Relaxed structures from a DFT study of the 180° domain wall on (10-10) in wurtzite Al0.417Ga0.583N

They can include metastable forms and reference structures, such as a clean host or a free molecule. Learned potentials proposed many of the starting structures, and made any amorphous part.

The alloy with the wall at one place (Al45Ga63N108), relaxed in r2SCAN+rVV10:
216
Lattice="10.1984 0 0 0 9.4336 0 -0.0175 1.5728 24.5905" pbc="T T T"
N 2.824 2.278 0.914
Al 4.738 2.27 0.943
N 2.785 5.414 0.948
N 2.813 8.555 0.906
Al 4.733 8.568 0.938
N 7.859 8.559 0.913
N 7.928 2.3 0.999
Al 9.833 2.289 0.979
Ga 4.765 5.406 0.967
N 7.925 5.386 0.989
Al 9.839 5.402 0.984
Ga 9.835 8.556 0.981
N 0.246 0.735 1.824
Ga 2.185 0.7 1.81
N 5.311 0.7 1.79
Ga 7.256 0.7 1.829
Ga 2.154 3.833 1.817
N 5.408 3.797 1.807
Al 7.297 3.842 1.839
Ga 2.166 6.998 1.827
N 5.343 7.029 1.814
Ga 7.285 6.986 1.849
N 0.211 3.842 1.861
N 0.217 6.952 1.881
N 2.803 3.846 3.648
Ga 4.744 3.849 3.642
N 7.912 3.881 3.635
N 2.773 0.659 3.67
Ga 4.722 0.685 3.65
N 7.878 0.659 3.678
Ga 9.822 0.69 3.668
Al 9.808 3.857 3.658
N 2.784 7.024 3.681
Ga 4.732 6.994 3.66
N 7.924 6.993 3.706
Al 9.82 6.984 3.682
N 0.223 2.311 4.546
Ga 2.171 2.267 4.571
N 5.344 2.267 4.562
Ga 7.29 2.283 4.566
N 0.193 5.412 4.567
Ga 2.151 5.419 4.564
N 5.419 5.42 4.551
Al 7.319 5.416 4.566
N 0.266 8.522 4.585
Al 7.303 8.547 4.577
Al 2.162 8.559 4.568
N 5.413 8.557 4.568
N 2.759 2.269 6.43
Ga 4.719 2.277 6.39
N 7.901 2.312 6.408
Ga 9.841 2.275 6.398
N 2.793 5.381 6.395
Ga 4.741 5.413 6.372
N 7.926 5.374 6.364
Al 9.825 5.414 6.375
N 2.766 8.598 6.352
Ga 4.72 8.557 6.377
N 7.949 8.56 6.352
Al 9.846 8.556 6.379
N 0.267 0.657 7.308
Al 2.169 0.693 7.287
N 5.361 0.695 7.287
Ga 7.302 0.699 7.295
Al 2.177 3.844 7.288
N 5.411 3.848 7.283
N 0.286 3.891 7.278
Al 7.298 3.855 7.295
N 0.219 6.981 7.255
Ga 2.176 6.993 7.288
N 5.339 6.987 7.328
Ga 7.294 6.978 7.284
N 2.773 0.657 9.074
Ga 4.725 0.689 9.106
N 7.955 0.731 9.129
Al 9.85 0.685 9.104
N 2.806 3.845 9.059
N 7.856 3.849 9.105
Ga 4.758 3.857 9.106
Ga 9.816 3.853 9.105
N 2.836 7.028 9.119
Al 4.741 6.983 9.114
N 7.897 6.951 9.132
Ga 9.838 6.994 9.115
N 0.234 2.24 9.993
Ga 2.18 2.265 9.99
N 5.409 2.264 9.997
Al 7.304 2.275 10.009
Ga 2.2 5.42 10.01
Al 7.283 5.405 10.02
N 5.379 5.459 10.034
N 5.355 8.524 9.993
N 0.278 8.595 10.038
Al 2.181 8.562 10.002
Ga 7.297 8.568 10.023
N 0.255 5.415 10.063
N 2.816 2.271 11.819
Ga 4.772 2.278 11.824
N 7.861 2.277 11.823
Ga 9.816 2.268 11.837
N 2.876 5.41 11.827
Al 4.769 5.418 11.822
N 7.93 5.376 11.8
Al 9.826 5.418 11.837
N 2.793 8.565 11.783
Ga 4.742 8.551 11.829
Al 9.847 8.56 11.829
N 7.949 8.59 11.859
Al 7.31 3.845 12.728
Ga 2.175 3.85 12.728
N 5.417 3.885 12.697
N 0.233 6.986 12.697
Ga 2.186 6.983 12.722
Ga 7.292 6.974 12.724
Ga 2.165 10.129 12.727
N 5.426 10.124 12.722
Al 7.316 10.143 12.73
N 0.222 3.879 12.757
N 5.34 6.952 12.751
N 0.22 10.097 12.767
N 2.844 3.84 14.55
N 7.919 3.849 14.538
Ga 4.776 3.854 14.533
Al 4.753 6.978 14.547
Ga 4.761 10.133 14.544
N 7.939 10.175 14.525
Al 9.818 3.843 14.557
N 7.912 6.942 14.569
N 2.863 6.989 14.553
Ga 9.843 6.989 14.564
N 2.828 10.135 14.552
Al 9.83 10.133 14.57
N 0.213 2.278 15.4
Ga 2.203 2.276 15.441
N 5.424 2.276 15.404
Al 7.331 2.284 15.419
N 0.25 5.375 15.421
Ga 2.228 5.412 15.448
N 5.393 5.45 15.404
Al 7.303 5.397 15.431
N 5.335 8.524 15.4
Ga 7.313 8.567 15.4
N 0.226 8.596 15.466
Ga 2.221 8.559 15.453
Ga 0.306 2.277 17.349
Ga 5.432 2.278 17.34
N 7.426 2.304 17.309
Ga 5.418 5.412 17.344
N 7.411 5.379 17.316
Al 0.352 8.562 17.346
Ga 5.398 8.559 17.337
N 7.368 8.565 17.331
N 2.294 2.278 17.383
Ga 0.32 5.411 17.358
N 2.308 5.411 17.395
N 2.264 8.56 17.407
Al 2.897 3.839 18.228
Al 7.978 3.842 18.212
Al 2.878 6.988 18.237
N 4.761 6.985 18.222
Ga 7.998 6.984 18.204
N 9.938 7.025 18.212
Al 2.874 10.139 18.227
N 4.76 10.143 18.214
Ga 8.002 10.138 18.21
N 9.939 10.096 18.214
N 4.784 3.839 18.258
N 9.86 3.846 18.252
N 2.324 3.836 20.04
Al 5.421 3.839 20.045
N 7.321 3.842 19.991
Ga 5.431 6.982 20.05
N 2.326 10.142 20.049
Ga 5.429 10.144 20.048
Ga 0.373 3.847 20.061
Ga 0.365 6.991 20.058
N 2.321 6.988 20.057
N 7.379 7.022 20.054
Ga 0.367 10.129 20.056
N 7.375 10.099 20.052
Al 2.912 2.275 20.942
Ga 7.977 2.275 20.941
Al 2.892 5.406 20.932
N 4.786 5.376 20.921
Ga 7.999 5.409 20.924
Al 2.892 8.568 20.931
N 4.775 8.564 20.947
Al 7.992 8.563 20.939
N 4.814 2.31 20.972
N 9.923 2.276 20.963
N 9.946 5.416 21.005
N 9.881 8.558 20.954
N 2.257 5.368 22.724
N 2.289 8.61 22.724
N 7.398 8.595 22.736
N 7.319 2.244 22.783
Ga 0.372 2.284 22.798
N 2.32 2.272 22.751
Al 5.426 2.276 22.775
Al 0.364 5.41 22.799
Ga 5.429 5.393 22.76
N 7.361 5.409 22.756
Ga 0.347 8.557 22.785
Ga 5.451 8.579 22.77
Al 2.893 3.838 23.619
Ga 7.974 3.831 23.648
Ga 2.855 6.987 23.601
N 4.831 6.987 23.628
Ga 7.983 6.994 23.638
Al 2.901 10.142 23.615
Al 7.972 10.138 23.629
N 9.883 10.139 23.637
N 4.815 10.171 23.647
N 4.809 3.808 23.652
N 9.969 3.879 23.691
N 9.984 6.951 23.693
